Relaxed crystal structures

PbIF (P4/nmm), relaxed in optB86b-vdW:
{"group": "P4/nmm", "origin": 2, "cell": {"a": 4.219, "c": 8.931}, "sites": [["Pb", "2c", 0.25, 0.25, 0.1633], ["I", "2c", 0.25, 0.25, 0.6621], ["F", "2a", 0.75, 0.25, 0]]}

BaIF (P4/nmm), relaxed in optB86b-vdW:
{"group": "P4/nmm", "origin": 2, "cell": {"a": 4.64, "c": 7.925}, "sites": [["Ba", "2c", 0.25, 0.25, 0.1708], ["I", "2c", 0.25, 0.25, 0.6505], ["F", "2a", 0.75, 0.25, 0]]}

Pb2SnIF5 (P4mm), relaxed in optB86b-vdW:
{"group": "P4mm", "cell": {"a": 4.289, "c": 9.438}, "sites": [["Pb", "1a", 0, 0, 0.141], ["Pb", "1b", 0.5, 0.5, 0.8517], ["Sn", "1b", 0.5, 0.5, 0.4078], ["I", "1a", 0, 0, 0.6741], ["F", "2c", 0.5, 0, -0.0134], ["F", "1b", 0.5, 0.5, 0.178], ["F", "2c", 0.5, 0, 0.328]]}

PbI2 (P-3m1), relaxed in optB86b-vdW:
{"group": "P-3m1", "cell": {"a": 4.558, "c": 7.034}, "sites": [["Pb", "1a", 0, 0, 0], ["I", "2d", "1/3", "2/3", 0.2701]]}

Li2PbI4 (P3m1), relaxed in optB86b-vdW:
{"group": "P3m1", "cell": {"a": 4.574, "c": 14.172}, "sites": [["Pb", "1a", 0, 0, 0], ["I", "1b", "1/3", "2/3", 0.8716], ["I", "1c", "2/3", "1/3", 0.1381], ["Li", "1c", "2/3", "1/3", 0.346], ["I", "1b", "1/3", "2/3", 0.3869], ["Li", "1b", "1/3", "2/3", 0.5912], ["I", "1a", 0, 0, 0.6416]]}

Pb2(BF4)IF2 (Cmm2), relaxed in optB86b-vdW:
{"group": "Cmm2", "cell": {"a": 5.937, "b": 6.276, "c": 9.939}, "sites": [["Pb", "2a", 0, 0, 0.114], ["Pb", "2b", 0, 0.5, 0.8318], ["I", "2a", 0, 0, 0.695], ["B", "2b", 0, 0.5, 0.348], ["F", "4c", 0.25, 0.25, -0.0119], ["F", "4e", 0, 0.3202, 0.2551], ["F", "4d", 0.3045, 0, 0.4215]]}

Pb2(BF4)IF2 (Cm), relaxed in optB86b-vdW:
{"group": "Cm", "cell": {"a": 6.308, "b": 6.614, "c": 8.712, "beta": 91.47}, "sites": [["Pb", "2a", 0, 0, 0], ["Pb", "2a", 0.5325, 0, 0.6988], ["B", "2a", 0.0256, 0, 0.4629], ["I", "2a", 0.5455, 0, 0.1259], ["F", "2a", 0.082, 0, 0.3078], ["F", "2a", 0.8053, 0, 0.475], ["F", "4b", 0.1141, 0.1711, 0.5386], ["F", "4b", 0.3073, 0.2828, 0.8185]]}

Pb2SnIF5 (Cm), relaxed in optB86b-vdW:
{"group": "Cm", "cell": {"a": 6.091, "b": 6.046, "c": 9.628, "beta": 89.03}, "sites": [["Pb", "2a", 0, 0, 0], ["Pb", "2a", 0.4483, 0, 0.2915], ["Sn", "2a", 0.0147, 0, 0.5633], ["I", "2a", 0.5174, 0, 0.824], ["F", "2a", 0.0457, 0, 0.3333], ["F", "4b", 0.2589, 0.2496, 0.1329], ["F", "4b", 0.2794, 0.2502, 0.4841]]}

Pb3IF5 (Amm2), relaxed in optB86b-vdW:
{"group": "Amm2", "cell": {"a": 9.418, "b": 6.174, "c": 6.214}, "sites": [["Pb", "2a", 0, 0, 0], ["Pb", "4c", 0.2788, 0, 0.4295], ["I", "2b", 0.5, 0, 0.9145], ["F", "2a", 0, 0, 0.3898], ["F", "8f", 0.1754, 0.2485, 0.1675]]}

PbSn2IF5 (Cm), relaxed in optB86b-vdW:
{"group": "Cm", "cell": {"a": 6.181, "b": 6.018, "c": 9.673, "beta": 89}, "sites": [["Pb", "2a", 0, 0, 0], ["Sn", "2a", 0.4125, 0, 0.2908], ["Sn", "2a", 0.0179, 0, 0.5655], ["I", "2a", 0.5286, 0, 0.8234], ["F", "2a", 0.0603, 0, 0.3318], ["F", "4b", 0.2725, 0.2379, 0.1308], ["F", "4b", 0.2936, 0.2443, 0.4866]]}
